Relaxed point defects in LiV2O4 (Fd-3m)

Each is one defect in a periodic cell, named by the atoms that it adds and removes. Nearby atoms may have rearranged, and its site needn't be the most stable one. Unless it was free, the lattice is the bulk crystal's, which may come from another functional.

One O vacancy (Li12O47V24, net moment 38 μB), relaxed in r2SCAN:
83
Lattice="8.2103 4.1051 -4.1051 -4.1051 -8.2103 -4.1051 -4.1051 8.2103 -4.1051" pbc="T T T"
V 0.014 2.031 -10.288
O -1.958 2.129 -10.215
O -0.09 4.011 -10.177
O 2.094 8.017 -8.399
O -6.072 -0.094 -8.3
O 2.114 -0.087 -8.29
V -2.03 2.066 -8.258
O -0.077 2.113 -8.33
O -1.981 4.03 -8.312
V 2.034 -2.052 -8.212
V -4.107 -0.016 -8.223
V -0.012 4.089 -8.213
O 0.083 -2.147 -8.12
O -2.143 0.092 -8.133
O -4.003 1.976 -8.066
O 1.965 4.259 -8.128
O 0.145 6.081 -8.108
V 2.069 6.173 -7.885
Li -7.416 0.809 -7.416
Li -3.071 -3.086 -7.202
Li 1.008 1.019 -7.176
Li -3.098 5.124 -7.2
Li 1.01 9.229 -7.203
O 4.188 8.267 -6.258
V 2.024 -4.106 -6.168
O 0.066 -4.042 -6.227
O -6.238 -2.137 -6.238
V 0.032 -2.08 -6.153
O 1.984 -2.137 -6.237
V -2.032 -0.029 -6.177
O 4.243 0.093 -6.249
O -4.022 0.154 -6.245
O -1.98 1.985 -6.232
V 4.058 2.064 -6.174
O 0.077 4.197 -6.248
O -4.184 -4.192 -6.096
V -6.141 -4.113 -6.141
O -1.962 -1.975 -6.095
O -0.068 -0.122 -6.074
V -3.779 2.067 -6.141
O 2.115 2.13 -6.067
O -4.294 3.912 -6.116
O 3.992 4.028 -6.062
V 2.033 4.076 -6.137
O 1.979 6.09 -6.085
O -2.005 6.234 -6.063
V -0.048 6.171 -6.135
O -0.102 8.135 -6.086
Li -1.031 -5.136 -5.083
Li -5.137 -0.98 -5.137
Li 3.128 -1.031 -5.136
Li -0.944 3.129 -5.08
Li 3.13 7.234 -5.049
O -4.291 2.096 -4.291
O -4.198 -6.049 -4.198
V -2.068 -2.041 -4.152
O -0.098 -1.971 -4.183
O -1.957 -0.077 -4.218
O 4.028 2.134 -4.204
O 2.136 3.983 -4.173
O -0.12 6.218 -4.182
V -4.13 -4.08 -4.13
V 0.017 -0.004 -4.104
V 2.057 2.025 -4.073
V -4.102 4.11 -4.102
V 4.106 4.101 -4.088
O -4.052 6.065 -4.052
V -2.078 6.136 -4.091
O -2.144 -4.013 -3.967
O -4.039 -2.114 -4.039
O 1.983 0.063 -4.04
O 0.09 1.958 -4.022
O -2.153 4.162 -4.022
O 6.083 4.191 -4.017
Li -3.084 0.998 -3.084
O -2.136 -1.994 -2.136
V 2.042 -0.001 -2.082
O 0.088 0.086 -2.128
O 1.973 1.968 -2.121
V -0.001 2.053 -2.071
V -2.041 -3.794 -2.041
O -1.969 2.12 -1.969
Li -1.009 -0.961 -1.009
